Relaxed crystal structures

Li2NiO3 (C2/m), relaxed in r2SCAN:
{"group": "C2/m", "cell": {"a": 4.843, "b": 8.378, "c": 4.943, "beta": 109.32}, "sites": [["Li", "2a", 0, 0, 0], ["Li", "2d", 0, 0.5, 0.5], ["Li", "4g", 0, 0.3381, 0], ["Ni", "4h", 0, 0.1669, 0.5], ["O", "4i", 0.2188, 0, 0.725], ["O", "8j", 0.2469, 0.1787, 0.278]]}

Cs2Li3GaO4 (Ibam), relaxed in r2SCAN:
{"group": "Ibam", "cell": {"a": 5.029, "b": 10.001, "c": 11.864}, "sites": [["Cs", "8j", 0.2395, 0.1275, 0], ["Li", "4a", 0, 0, 0.25], ["Li", "8g", 0, 0.2405, 0.25], ["Ga", "4b", 0.5, 0, 0.25], ["O", "16k", 0.233, 0.3821, 0.1763]]}

LiAlO2 (I41/amd), relaxed in r2SCAN:
{"group": "I4_1/amd", "origin": 2, "cell": {"a": 3.867, "c": 8.294}, "sites": [["Li", "4a", 0, 0.75, 0.125], ["Al", "4b", 0, 0.25, 0.375], ["O", "8e", 0, 0.25, 0.1488]]}

Li6Zr2O7 (C2/c), relaxed in r2SCAN:
{"group": "C2/c", "cell": {"a": 10.425, "b": 5.982, "c": 10.198, "beta": 100.24}, "sites": [["Li", "8f", 0.0603, 0.1435, 0.0841], ["Li", "8f", 0.067, 0.4002, 0.602], ["Li", "8f", 0.2067, 0.1292, 0.895], ["Zr", "8f", 0.1834, 0.3791, 0.3647], ["O", "4e", 0, 0.3444, 0.25], ["O", "8f", 0.1215, 0.3773, 0.9785], ["O", "8f", 0.1326, 0.1313, 0.5022], ["O", "8f", 0.2538, 0.1135, 0.2568]]}
